Relaxed structures from a DFT study of interstitial H at the 1/2⟨111⟩ edge dislocation in Fe (Im-3m)

They can include metastable forms and reference structures, such as a clean host or a free molecule. Learned potentials proposed many of the starting structures, and made any amorphous part.

The defect in the perfect supercell (Fe216H, net moment 483.3 μB), relaxed in RPBE with the first 32 atoms held:
217
Lattice="19.8285 0 0 9.9143 18.2137 3.5052 0 0 7.0104" pbc="T T T"
Fe 12.393 0 0
Fe 11.567 6.071 1.168
Fe 10.74 8.095 2.337
Fe 13.219 8.095 2.337
Fe 12.393 6.071 3.505
Fe 9.914 10.119 3.505
Fe 12.393 10.119 3.505
Fe 14.871 10.119 3.505
Fe 19.829 14.166 3.505
Fe 22.307 14.166 3.505
Fe 24.786 14.166 3.505
Fe 11.567 0 4.674
Fe 11.567 8.095 4.674
Fe 6.61 12.142 4.674
Fe 16.524 12.142 4.674
Fe 21.481 16.19 4.674
Fe 10.74 10.119 5.842
Fe 13.219 10.119 5.842
Fe 20.655 14.166 5.842
Fe 23.133 14.166 5.842
Fe 12.393 8.095 7.01
Fe 7.436 12.142 7.01
Fe 17.35 12.142 7.01
Fe 22.307 16.19 7.01
Fe 9.088 10.119 8.179
Fe 11.567 10.119 8.179
Fe 14.045 10.119 8.179
Fe 19.002 14.166 8.179
Fe 21.481 14.166 8.179
Fe 23.96 14.166 8.179
Fe 20.655 16.19 9.347
Fe 23.133 16.19 9.347
Fe 9.917 -0.001 0.001
Fe 1.65 2.015 1.177
Fe 4.141 2.021 1.178
Fe 6.618 2.022 1.173
Fe 9.093 2.023 1.171
Fe 11.567 2.023 1.169
Fe 14.042 2.023 1.167
Fe 16.517 2.022 1.165
Fe 18.993 2.021 1.164
Fe 4.137 6.082 1.173
Fe 6.615 6.075 1.171
Fe 9.091 6.072 1.17
Fe 21.478 6.091 1.173
Fe 10.742 -0.001 2.338
Fe 13.218 -0.001 2.336
Fe 5.792 4.05 2.343
Fe 8.268 4.048 2.34
Fe 10.742 4.048 2.338
Fe 13.218 4.048 2.336
Fe 15.692 4.048 2.334
Fe 18.169 4.05 2.331
Fe 3.313 4.054 2.349
Fe 20.647 4.055 2.327
Fe 5.787 8.101 2.338
Fe 8.264 8.097 2.338
Fe 15.696 8.097 2.336
Fe 18.173 8.101 2.336
Fe 20.652 8.108 2.338
Fe 23.136 8.108 2.336
Fe 8.262 12.141 2.337
Fe 10.74 12.14 2.337
Fe 13.219 12.14 2.337
Fe 15.698 12.141 2.337
Fe 18.176 12.144 2.337
Fe 20.654 12.145 2.337
Fe 23.134 12.146 2.337
Fe 25.612 12.144 2.337
Fe 2.481 2.015 3.498
Fe 4.967 2.021 3.51
Fe 7.443 2.022 3.509
Fe 9.918 2.023 3.507
Fe 12.392 2.023 3.505
Fe 14.867 2.023 3.503
Fe 17.342 2.022 3.5
Fe 19.819 2.021 3.496
Fe 4.963 6.079 3.508
Fe 7.441 6.074 3.508
Fe 9.917 6.072 3.506
Fe 14.869 6.073 3.504
Fe 17.345 6.075 3.502
Fe 19.823 6.082 3.502
Fe 22.31 6.091 3.502
Fe 7.437 10.12 3.506
Fe 17.349 10.121 3.505
Fe 19.827 10.125 3.506
Fe 22.307 10.126 3.505
Fe 24.787 10.123 3.505
Fe 9.913 14.161 3.505
Fe 12.393 14.161 3.505
Fe 14.873 14.162 3.505
Fe 17.351 14.164 3.505
Fe 27.263 14.163 3.505
Fe 9.904 18.197 3.508
Fe 12.393 18.199 3.507
Fe 14.879 18.205 3.508
Fe 17.356 18.211 3.508
Fe 27.256 18.208 3.504
Fe 21.462 4.094 4.625
Fe 9.092 -0.002 4.675
Fe 14.043 -0.001 4.672
Fe 6.62 4.049 4.678
Fe 9.093 4.048 4.676
Fe 11.568 4.048 4.674
Fe 14.042 4.048 4.672
Fe 16.516 4.048 4.67
Fe 4.147 4.056 4.677
Fe 18.99 4.051 4.666
Fe 6.612 8.099 4.675
Fe 9.09 8.096 4.674
Fe 14.044 8.096 4.673
Fe 16.521 8.098 4.673
Fe 19 8.102 4.673
Fe 21.481 8.106 4.674
Fe 23.963 8.104 4.673
Fe 9.088 12.14 4.674
Fe 11.567 12.14 4.674
Fe 14.046 12.14 4.673
Fe 19.002 12.144 4.674
Fe 21.481 12.146 4.674
Fe 23.96 12.145 4.673
Fe 9.084 16.18 4.675
Fe 11.565 16.18 4.675
Fe 14.048 16.182 4.674
Fe 16.527 16.186 4.674
Fe 19.004 16.188 4.674
Fe 23.958 16.189 4.673
Fe 26.435 16.186 4.673
Fe 3.362 1.977 5.845
Fe 5.802 2.019 5.846
Fe 8.272 2.023 5.845
Fe 10.743 2.024 5.843
Fe 13.217 2.024 5.841
Fe 15.688 2.023 5.839
Fe 18.157 2.019 5.838
Fe 20.596 1.975 5.837
Fe 5.789 6.077 5.846
Fe 8.266 6.073 5.844
Fe 10.742 6.072 5.843
Fe 13.218 6.072 5.841
Fe 15.694 6.073 5.84
Fe 18.172 6.076 5.839
Fe 20.651 6.086 5.842
Fe 23.138 6.087 5.843
Fe 5.785 10.122 5.842
Fe 8.263 10.119 5.842
Fe 15.697 10.119 5.842
Fe 18.175 10.122 5.842
Fe 20.654 10.125 5.843
Fe 23.134 10.125 5.842
Fe 8.261 14.162 5.843
Fe 10.74 14.161 5.842
Fe 13.22 14.161 5.842
Fe 15.699 14.162 5.841
Fe 18.177 14.165 5.842
Fe 25.611 14.165 5.842
Fe 10.737 18.205 5.842
Fe 13.223 18.205 5.842
Fe 15.703 18.208 5.844
Fe 18.18 18.211 5.844
Fe 25.608 18.212 5.84
Fe 28.085 18.208 5.84
H 2.06 3.033 5.853
Fe 14.868 -0.002 7.009
Fe 7.444 4.048 7.014
Fe 9.918 4.048 7.012
Fe 12.392 4.048 7.01
Fe 14.867 4.048 7.008
Fe 17.341 4.049 7.006
Fe 4.971 4.051 7.018
Fe 19.813 4.056 7.008
Fe 4.96 8.102 7.012
Fe 7.438 8.097 7.012
Fe 9.916 8.096 7.011
Fe 14.87 8.096 7.01
Fe 17.347 8.099 7.009
Fe 19.826 8.104 7.011
Fe 22.308 8.107 7.011
Fe 9.914 12.14 7.011
Fe 12.393 12.14 7.01
Fe 14.872 12.14 7.01
Fe 19.828 12.145 7.011
Fe 22.307 12.146 7.01
Fe 24.786 12.144 7.01
Fe 9.912 16.182 7.01
Fe 12.395 16.18 7.009
Fe 14.876 16.18 7.009
Fe 17.353 16.186 7.011
Fe 19.83 16.189 7.011
Fe 24.784 16.188 7.01
Fe 27.261 16.186 7.01
Fe 2.5 4.098 7.061
Fe 14.043 6.072 8.178
Fe 16.519 6.074 8.177
Fe 18.997 6.079 8.177
Fe 6.611 10.121 8.179
Fe 16.523 10.12 8.179
Fe 19.001 10.123 8.179
Fe 21.481 10.126 8.179
Fe 23.961 10.125 8.178
Fe 9.087 14.162 8.179
Fe 11.567 14.161 8.178
Fe 14.047 14.161 8.178
Fe 16.525 14.163 8.179
Fe 26.437 14.165 8.179
Fe 11.567 18.199 8.176
Fe 14.055 18.198 8.176
Fe 16.532 18.208 8.18
Fe 26.432 18.211 8.177
Fe 28.909 18.205 8.176
Fe 10.739 16.18 9.347
Fe 13.221 16.181 9.347
Fe 15.701 16.184 9.347
Fe 18.178 16.188 9.348
Fe 25.61 16.188 9.346
Fe 28.087 16.184 9.347
